Relaxed structures from a DFT study of Mg on Al's site at the threading mixed (a+c) dislocation in AlN (P63mc)

They can include metastable forms and reference structures, such as a clean host or a free molecule. Learned potentials proposed many of the starting structures, and made any amorphous part.

The defect in the dipole's cell (Al335MgN336, charge -1), relaxed in r2SCAN:
672
Lattice="18.421 -18.8895 1.8583 18.7425 18.8895 -2.6399 0 0 9.9566" pbc="T T T"
N 16.717 11.726 -1.479
N 22.893 11.658 -1.549
Al 27.496 7.226 -1.398
N 19.831 11.701 -1.433
N 15.393 14.469 -1.406
Al 25.94 9.85 -1.265
N 18.479 14.431 -1.257
N 21.557 14.38 -1.287
Al 13.5 9.957 -1.158
Al 24.437 7.208 -1.076
Al 26.072 4.579 -1.038
Al 15.111 7.209 -1.002
Al 22.874 9.874 -1.001
Al 24.459 12.519 -1.021
Al 15.158 12.683 -0.951
N 20.385 17.105 -0.985
N 17.299 17.172 -0.979
Al 18.26 7.216 -0.886
Al 21.367 7.205 -0.911
Al 16.656 9.922 -0.946
Al 19.784 9.901 -0.897
Al 27.879 2.026 -0.774
Al 16.835 4.518 -0.797
Al 19.959 4.52 -0.767
Al 23.038 4.521 -0.839
Al 18.294 12.612 -0.808
Al 21.401 12.574 -0.829
Al 31.375 1.271 -0.716
Al 24.841 1.851 -0.672
Al 34.478 0.986 -0.648
Al 18.68 1.821 -0.575
Al 21.766 1.82 -0.599
Al 16.929 15.334 -0.628
Al 20.062 15.289 -0.587
Al 29.575 -0.499 -0.539
Al 23.586 -0.879 -0.379
Al 26.657 -0.804 -0.391
N 31.869 4.663 -0.285
Al 18.89 18.013 -0.287
Al 25.439 -3.566 -0.108
Al 9.438 0.452 -0.073
Al 33.418 3.705 -0.092
N 7.096 4.414 -0.016
Al 28.605 -3.484 0.084
Al 6.547 0.775 0.052
Al 3.488 0.866 0.056
Al 27.185 -6.247 0.179
Al 13.18 -3.685 0.241
N 8.839 7.099 0.304
Al 5.429 3.536 0.386
N 29.028 4.596 0.363
Al 30.33 -6.122 0.521
N 10.377 4.269 0.482
N 27.455 7.232 0.481
N 10.411 9.919 0.457
N 8.718 -4.672 0.637
Al 8.62 3.434 0.602
N 25.904 9.873 0.619
Al 11.77 -6.379 0.717
Al 7.198 6.208 0.701
N 11.968 7.116 0.653
N 7.173 -7.281 0.794
Al 30.597 3.756 0.785
N 26.06 4.556 0.842
N 24.419 7.208 0.811
N 13.525 9.948 0.76
N 32.656 -1.445 0.903
Al 29.036 6.366 0.9
N 15.128 7.193 0.911
N 22.853 9.887 0.891
N 24.415 12.556 0.867
Al 10.26 -9.028 0.986
Al 10.273 -3.885 1.006
Mg 32.09 -3.443 0.996
N 13.679 4.41 0.965
Al 10.367 6.127 1.043
N 18.271 7.209 1.018
N 21.367 7.201 0.985
Al 27.479 8.992 1.047
N 16.666 9.926 0.962
N 19.78 9.907 1.003
N 15.161 12.686 0.968
N 27.917 1.948 1.112
N 16.855 4.495 1.111
N 19.975 4.506 1.133
N 23.047 4.508 1.054
N 18.289 12.626 1.096
N 21.374 12.598 1.068
Al 8.744 -6.422 1.207
N 5.82 -4.578 1.165
N 31.349 1.525 1.173
N 24.861 1.825 1.227
Al 11.944 8.98 1.193
N 29.562 -0.525 1.336
N 34.49 1.074 1.259
N 12.501 1.61 1.331
N 15.606 1.762 1.317
N 18.701 1.801 1.327
N 21.787 1.803 1.302
Al 25.99 6.342 1.316
Al 13.53 11.795 1.347
N 20.023 15.324 1.314
N 16.922 15.373 1.289
Al 27.635 3.74 1.398
Al 13.558 6.261 1.418
Al 24.41 8.983 1.374
N 7.792 -1.973 1.498
N 20.524 -0.907 1.537
N 23.604 -0.899 1.521
N 26.664 -0.834 1.504
Al 12.162 3.44 1.542
Al 22.931 6.306 1.547
Al 15.078 9.029 1.456
Al 22.908 11.652 1.539
N 4.722 -1.837 1.6
N 11.318 -1.335 1.635
N 14.352 -0.997 1.64
N 17.439 -0.919 1.574
Al 34.253 -0.774 1.603
Al 24.62 3.633 1.645
Al 16.715 6.318 1.597
Al 19.84 6.314 1.635
Al 18.22 9.018 1.58
Al 21.331 8.992 1.553
Al 16.689 11.739 1.585
Al 19.823 11.693 1.644
N 18.857 18.058 1.612
N 22.324 -14.388 1.71
N 19.209 -14.337 1.726
Al 7.38 -3.754 1.729
N 22.34 -3.618 1.738
Al 31.328 -0.482 1.736
Al 15.323 3.584 1.719
Al 15.261 14.494 1.683
N 19.244 -3.614 1.76
N 25.465 -3.591 1.799
N 9.412 0.483 1.79
Al 18.452 3.615 1.778
Al 21.551 3.612 1.756
N 33.389 3.81 1.783
Al 18.438 14.403 1.809
Al 21.538 14.358 1.795
Al 18.829 -17.979 1.937
N 16.157 -14.267 1.888
N 20.935 -11.685 1.875
N 24.082 -11.736 1.932
N 22.552 -9.019 1.938
N 20.941 -6.316 1.881
N 24.066 -6.321 1.917
N 16.176 -3.635 1.871
N 6.557 0.815 1.942
Al 23.371 0.918 1.941
Al 26.461 0.993 1.879
Al 29.529 1.344 1.903
N 17.839 -11.643 1.978
N 19.433 -8.99 1.965
N 17.845 -6.308 1.969
Al 4.388 -3.646 1.976
N 28.634 -3.459 1.98
Al 14.127 0.834 2.013
N 3.508 0.897 1.955
Al 17.198 0.898 1.995
Al 20.282 0.907 1.979
Al 33.022 2.032 2.025
N 16.346 -8.98 2.14
N 25.697 -9.027 2.057
N 27.218 -6.259 2.091
N 13.155 -3.761 2.108
Al 17.276 17.129 2.089
Al 20.355 17.075 2.09
Al 20.73 -15.299 2.211
N 14.781 -6.343 2.194
Al 19.02 -1.802 2.214
Al 22.105 -1.8 2.188
Al 25.198 -1.764 2.196
Al 28.295 -1.634 2.181
Al 11.172 0.521 2.178
Al 17.664 -15.26 2.294
N 14.77 -11.611 2.26
Al 15.948 -1.825 2.288
Al 9.482 -1.485 2.332
Al 6.337 -1.021 2.276
Al 3.233 -0.925 2.328
N 5.453 3.571 2.293
Al 22.476 -12.618 2.425
Al 20.816 -4.506 2.383
Al 23.934 -4.497 2.402
Al 12.898 -1.971 2.4
Al 19.376 -12.582 2.454
Al 20.987 -9.902 2.516
N 13.27 -8.977 2.459
Al 19.409 -7.199 2.531
Al 22.511 -7.211 2.498
N 30.419 -6.116 2.462
Al 17.743 -4.506 2.46
Al 27.117 -4.406 2.539
N 8.633 3.434 2.491
Al 16.321 -12.537 2.65
Al 17.904 -9.879 2.626
Al 24.109 -9.929 2.557
Al 25.654 -7.192 2.599
N 11.719 -6.348 2.596
Al 8.188 1.592 2.648
N 30.429 3.741 2.567
N 7.225 6.223 2.61
N 11.732 -11.606 2.682
Al 27.252 -9.943 2.75
Al 16.348 -7.204 2.701
Al 14.721 -4.553 2.661
Al 5.105 1.741 2.652
Al 2.02 1.801 2.653
N 10.148 -3.667 2.776
Al 31.966 4.634 2.838
N 28.959 6.367 2.782
Al 14.843 -9.86 2.89
N 10.21 -9.003 2.866
Al 28.81 -7.106 2.854
N 27.426 8.979 2.932
Al 13.3 -7.214 3.019
Al 7.098 4.374 3.047
N 10.421 6.124 2.966
Al 13.296 -12.505 3.052
N 8.692 -6.368 3.086
Al 11.707 -4.56 3.11
Al 30.505 -4.295 3.131
N 32.18 -3.377 3.097
N 11.976 8.959 3.11
N 25.931 6.314 3.203
Al 11.792 -9.865 3.278
N 27.524 3.676 3.264
N 13.586 6.242 3.328
N 24.372 8.968 3.263
N 13.551 11.788 3.265
N 12.144 3.448 3.435
N 22.889 6.282 3.442
Al 8.809 7.088 3.363
N 15.097 9.019 3.367
N 21.313 8.984 3.449
N 22.893 11.657 3.429
Al 10.265 -7.256 3.458
N 34.23 -0.743 3.496
N 24.551 3.593 3.538
Al 29.092 4.624 3.468
N 16.712 6.3 3.503
N 19.817 6.295 3.536
N 18.222 9.012 3.483
Al 10.381 9.909 3.516
N 16.712 11.743 3.495
N 19.831 11.7 3.545
N 7.284 -3.67 3.595
N 31.306 -0.484 3.604
N 15.302 3.561 3.626
Al 10.423 4.299 3.567
Al 27.491 7.233 3.58
N 15.328 14.507 3.617
N 18.418 3.589 3.682
N 21.503 3.581 3.655
Al 11.951 7.13 3.713
Al 25.939 9.852 3.713
N 18.474 14.424 3.715
N 21.556 14.379 3.69
N 18.847 -17.94 3.839
Al 8.836 -4.631 3.753
N 23.321 0.879 3.842
N 26.416 0.951 3.78
N 29.506 1.315 3.788
Al 13.503 9.95 3.823
Al 7.221 -7.266 3.891
N 4.327 -3.602 3.868
Al 32.623 -1.657 3.943
N 14.101 0.799 3.909
N 17.162 0.864 3.894
N 20.238 0.873 3.879
N 33.018 2.067 3.904
Al 26.069 4.579 3.941
Al 24.435 7.209 3.902
Al 13.657 4.455 4.026
Al 15.113 7.209 3.977
Al 16.656 9.928 4.03
Al 22.873 9.874 3.977
Al 24.459 12.52 3.958
Al 15.145 12.666 4.034
N 20.385 17.102 3.993
N 17.304 17.165 3.993
N 20.749 -15.268 4.114
N 18.978 -1.835 4.113
N 22.064 -1.833 4.089
N 25.162 -1.801 4.098
N 28.255 -1.689 4.083
N 11.154 0.551 4.053
Al 23.037 4.521 4.14
Al 18.26 7.218 4.092
Al 21.367 7.205 4.068
Al 19.784 9.9 4.082
Al 21.401 12.573 4.15
N 17.672 -15.215 4.189
N 15.907 -1.863 4.185
N 9.426 -1.382 4.234
N 6.284 -0.967 4.179
N 3.186 -0.879 4.228
Al 27.878 2.032 4.209
Al 16.835 4.518 4.181
Al 19.959 4.521 4.211
Al 18.296 12.609 4.174
N 22.488 -12.595 4.328
Al 5.832 -4.601 4.261
N 20.785 -4.528 4.282
N 23.914 -4.521 4.309
N 12.88 -2.025 4.279
Al 34.477 0.988 4.319
Al 31.384 1.275 4.287
Al 24.841 1.85 4.308
N 19.377 -12.557 4.35
N 20.981 -9.893 4.416
N 19.383 -7.206 4.427
N 22.499 -7.218 4.402
N 17.7 -4.533 4.354
Al 29.579 -0.494 4.438
Al 12.502 1.676 4.401
Al 15.591 1.794 4.392
Al 18.681 1.821 4.403
Al 21.767 1.82 4.38
Al 16.96 15.342 4.362
Al 20.063 15.287 4.391
N 16.309 -12.504 4.535
N 17.884 -9.868 4.518
N 24.117 -9.926 4.465
N 25.655 -7.21 4.512
N 14.66 -4.587 4.545
N 27.099 -4.451 4.457
N 8.139 1.654 4.539
Al 17.361 -17.027 4.569
N 16.306 -7.213 4.589
Al 7.738 -2.047 4.596
Al 20.507 -0.889 4.614
Al 23.59 -0.879 4.599
Al 26.664 -0.806 4.586
N 1.981 1.845 4.553
N 5.067 1.788 4.552
N 27.273 -9.96 4.666
Al 4.689 -1.87 4.677
Al 11.287 -1.215 4.729
Al 14.339 -0.953 4.715
Al 17.424 -0.894 4.651
N 31.892 4.693 4.703
Al 18.894 18.012 4.692
Al 19.246 -14.37 4.809
Al 22.344 -14.418 4.784
N 14.808 -9.854 4.775
N 28.826 -7.15 4.77
Al 19.234 -3.595 4.839
Al 22.326 -3.599 4.812
N 13.259 -12.483 4.931
N 13.243 -7.236 4.904
Al 25.452 -3.566 4.867
Al 9.438 0.451 4.905
Al 33.422 3.71 4.891
Al 16.216 -14.303 4.982
Al 20.95 -11.698 4.953
Al 24.077 -11.748 5
Al 19.446 -8.988 5.046
Al 22.548 -9.016 5.012
Al 20.936 -6.303 4.959
Al 24.051 -6.305 4.99
N 11.623 -4.637 4.979
N 30.341 -4.323 4.987
Al 16.176 -3.608 4.956
Al 6.547 0.775 5.03
Al 3.488 0.866 5.035
N 7.096 4.413 4.962
Al 17.876 -11.656 5.065
Al 25.678 -9.026 5.124
Al 17.853 -6.294 5.052
Al 28.631 -3.472 5.085
N 11.744 -9.876 5.159
Al 16.376 -8.975 5.228
Al 27.193 -6.247 5.158
Al 13.18 -3.684 5.219
N 10.207 -7.282 5.337
Al 14.803 -6.322 5.287
N 28.992 4.637 5.327
N 8.837 7.096 5.281
Al 14.831 -11.623 5.351
Al 5.429 3.535 5.364
N 10.406 9.908 5.431
Al 30.354 -6.151 5.521
N 10.377 4.268 5.46
N 27.446 7.245 5.461
Al 13.315 -8.987 5.553
N 8.718 -4.671 5.615
Al 8.62 3.433 5.58
N 11.968 7.114 5.631
N 25.901 9.877 5.598
Al 11.77 -6.378 5.695
Al 30.569 3.858 5.719
Al 7.197 6.206 5.679
N 13.524 9.941 5.74
Al 11.789 -11.626 5.78
N 7.172 -7.279 5.772
N 26.057 4.558 5.822
N 24.416 7.21 5.789
N 24.413 12.558 5.845
N 32.636 -1.566 5.869
N 13.679 4.409 5.944
Al 29.026 6.392 5.885
N 15.128 7.191 5.89
N 16.667 9.924 5.936
N 22.852 9.888 5.869
N 15.158 12.667 5.938
Al 10.258 -9.025 5.963
Al 10.273 -3.884 5.984
N 23.045 4.508 6.032
Al 10.366 6.125 6.021
N 18.271 7.208 5.995
N 21.366 7.202 5.964
Al 27.475 9.001 6.028
N 19.78 9.907 5.982
N 21.373 12.598 6.046
N 5.82 -4.578 6.143
Al 32.272 -3.39 6.082
N 27.924 1.955 6.092
N 16.855 4.495 6.089
N 19.975 4.506 6.111
N 18.286 12.626 6.077
Al 8.744 -6.421 6.185
N 34.491 1.046 6.224
N 31.402 1.413 6.185
N 24.864 1.825 6.206
Al 11.941 8.976 6.172
N 29.553 -0.54 6.311
N 12.501 1.609 6.309
N 15.606 1.762 6.296
N 18.701 1.801 6.306
N 21.788 1.803 6.28
Al 25.986 6.344 6.295
Al 13.52 11.79 6.333
N 20.021 15.323 6.291
N 16.927 15.377 6.255
Al 27.633 3.747 6.383
Al 13.558 6.26 6.396
Al 15.078 9.027 6.435
Al 24.409 8.984 6.353
N 17.325 -16.986 6.466
N 7.792 -1.972 6.476
N 20.524 -0.907 6.515
N 23.604 -0.899 6.498
N 26.663 -0.836 6.481
Al 12.161 3.439 6.52
Al 22.929 6.307 6.526
Al 21.33 8.992 6.532
Al 22.907 11.653 6.518
N 4.722 -1.837 6.578
N 11.318 -1.335 6.613
N 14.352 -0.997 6.618
N 17.439 -0.919 6.552
Al 34.259 -0.793 6.564
Al 24.618 3.633 6.624
Al 16.715 6.317 6.576
Al 19.839 6.313 6.614
Al 18.22 9.016 6.558
Al 16.689 11.732 6.571
Al 19.823 11.693 6.624
N 18.857 18.057 6.59
N 22.324 -14.388 6.688
N 19.21 -14.335 6.705
Al 7.38 -3.754 6.707
N 19.244 -3.613 6.738
N 22.341 -3.618 6.716
Al 31.317 -0.514 6.711
Al 15.323 3.584 6.698
Al 21.551 3.612 6.734
Al 15.279 14.463 6.677
N 16.176 -3.634 6.849
N 25.466 -3.592 6.773
N 9.412 0.483 6.768
Al 18.452 3.615 6.756
N 33.397 3.786 6.762
Al 18.437 14.404 6.797
Al 21.537 14.358 6.774
Al 18.829 -17.978 6.915
N 16.16 -14.263 6.867
N 20.936 -11.685 6.853
N 24.082 -11.737 6.91
N 19.434 -8.989 6.943
N 22.552 -9.019 6.916
N 17.846 -6.307 6.947
N 20.941 -6.316 6.86
N 24.065 -6.322 6.895
N 6.557 0.815 6.92
N 3.508 0.896 6.934
Al 23.372 0.918 6.919
Al 26.467 0.994 6.855
Al 29.555 1.354 6.871
N 17.841 -11.641 6.957
N 25.695 -9.03 7.035
Al 4.387 -3.646 6.954
N 28.635 -3.472 6.977
Al 14.127 0.834 6.992
Al 17.198 0.898 6.973
Al 20.283 0.907 6.957
Al 33.033 2.005 7.001
N 16.348 -8.976 7.118
N 27.215 -6.266 7.068
N 13.155 -3.76 7.086
Al 17.278 17.127 7.075
Al 20.356 17.074 7.069
Al 20.731 -15.298 7.189
N 14.776 -11.601 7.236
N 14.782 -6.341 7.172
Al 19.02 -1.801 7.192
Al 22.104 -1.8 7.166
Al 25.196 -1.763 7.173
Al 28.288 -1.633 7.168
Al 11.172 0.521 7.156
Al 17.665 -15.258 7.272
Al 15.948 -1.824 7.267
Al 9.482 -1.485 7.311
Al 6.337 -1.021 7.254
Al 3.234 -0.926 7.306
N 5.452 3.57 7.272
Al 19.377 -12.581 7.432
Al 22.476 -12.618 7.404
N 13.272 -8.974 7.438
N 30.401 -6.168 7.425
Al 17.743 -4.505 7.438
Al 20.816 -4.506 7.361
Al 23.932 -4.497 7.38
Al 12.898 -1.97 7.378
Al 20.987 -9.902 7.494
Al 24.108 -9.93 7.536
Al 19.409 -7.198 7.509
Al 22.51 -7.211 7.477
Al 27.1 -4.415 7.521
N 8.633 3.434 7.469
N 30.429 3.71 7.492
Al 16.323 -12.534 7.627
Al 17.905 -9.878 7.604
Al 25.65 -7.196 7.578
N 11.719 -6.346 7.574
Al 14.721 -4.552 7.639
Al 8.188 1.592 7.626
Al 5.105 1.74 7.63
Al 2.02 1.8 7.632
N 7.224 6.222 7.589
N 11.731 -11.599 7.661
Al 27.249 -9.948 7.728
Al 16.349 -7.202 7.679
N 10.209 -8.999 7.844
Al 28.8 -7.127 7.837
N 10.148 -3.666 7.754
Al 31.966 4.606 7.806
N 28.966 6.352 7.767
Al 14.846 -9.854 7.869
N 10.42 6.123 7.944
N 27.428 8.975 7.912
Al 13.305 -12.48 8.036
Al 13.3 -7.211 7.998
Al 30.395 -4.316 7.997
N 32.164 -3.436 7.962
Al 7.098 4.374 8.025
N 8.691 -6.367 8.065
Al 11.707 -4.559 8.088
N 11.974 8.958 8.089
N 27.532 3.678 8.248
N 25.931 6.314 8.181
N 24.372 8.967 8.242
N 13.539 11.797 8.249
Al 11.792 -9.858 8.256
N 13.586 6.241 8.307
Al 8.808 7.087 8.342
N 15.095 9.019 8.346
Al 10.265 -7.253 8.436
N 12.144 3.447 8.413
N 22.89 6.282 8.421
N 21.313 8.984 8.428
N 34.236 -0.746 8.452
N 24.553 3.594 8.516
Al 10.423 4.299 8.546
Al 29.117 4.601 8.457
N 16.712 6.3 8.481
N 19.817 6.294 8.514
N 18.223 9.008 8.462
Al 10.378 9.907 8.497
N 7.284 -3.669 8.573
N 31.293 -0.511 8.576
N 15.301 3.561 8.605
N 21.503 3.581 8.633
Al 8.836 -4.63 8.732
N 18.418 3.588 8.66
Al 11.951 7.13 8.692
N 18.849 -17.943 8.817
N 4.326 -3.601 8.846
N 23.32 0.88 8.82
N 26.413 0.951 8.756
N 29.504 1.307 8.753
Al 7.219 -7.263 8.87
N 14.101 0.798 8.887
N 17.162 0.864 8.872
N 20.237 0.873 8.858
N 33.02 2.052 8.879
Al 32.649 -1.602 8.988
N 11.154 0.551 9.032
Al 13.657 4.455 9.005
N 20.749 -15.269 9.092
N 18.977 -1.835 9.091
N 22.062 -1.833 9.067
N 25.156 -1.801 9.075
N 28.243 -1.685 9.063
N 17.672 -15.223 9.167
Al 5.831 -4.6 9.24
N 15.906 -1.864 9.163
N 9.425 -1.381 9.213
N 6.283 -0.967 9.157
N 3.186 -0.879 9.206
N 19.376 -12.559 9.329
N 22.488 -12.595 9.306
N 17.699 -4.534 9.332
N 20.782 -4.529 9.26
N 23.904 -4.521 9.286
N 12.879 -2.025 9.257
N 20.98 -9.894 9.394
N 24.116 -9.927 9.443
N 19.382 -7.207 9.405
N 22.497 -7.22 9.38
N 27.064 -4.455 9.429
Al 12.502 1.676 9.379
Al 15.59 1.794 9.37
Al 17.359 -17.037 9.544
N 16.307 -12.509 9.513
N 17.883 -9.87 9.496
N 25.649 -7.213 9.49
N 14.659 -4.588 9.523
N 8.139 1.655 9.517
N 1.981 1.845 9.531
N 5.067 1.788 9.53
N 27.271 -9.964 9.645
N 16.305 -7.215 9.568
Al 7.738 -2.046 9.574
Al 17.424 -0.894 9.63
Al 20.505 -0.889 9.593
Al 4.689 -1.87 9.655
Al 11.287 -1.215 9.708
Al 14.338 -0.954 9.694
Al 19.245 -14.373 9.787
Al 22.344 -14.418 9.762
N 14.806 -9.86 9.755
N 28.811 -7.163 9.753
N 30.235 -4.36 9.834
Al 19.232 -3.596 9.818
Al 22.321 -3.599 9.791
N 13.259 -12.498 9.912
Al 20.949 -11.699 9.932
N 13.243 -7.238 9.882
Al 20.935 -6.304 9.937
Al 16.175 -3.608 9.934
Al 16.216 -14.31 9.96
Al 17.874 -11.659 10.043
Al 24.077 -11.749 9.979
Al 19.445 -8.989 10.025
Al 22.547 -9.017 9.991
Al 17.852 -6.295 10.031
Al 24.048 -6.306 9.968
N 11.623 -4.638 9.957
N 11.745 -9.881 10.137
Al 25.677 -9.027 10.102
Al 16.374 -8.978 10.207
Al 14.83 -11.631 10.333
N 10.207 -7.284 10.316
Al 14.802 -6.323 10.266
Al 13.315 -8.99 10.532
Al 11.793 -11.632 10.761
N 17.322 -16.991 11.442
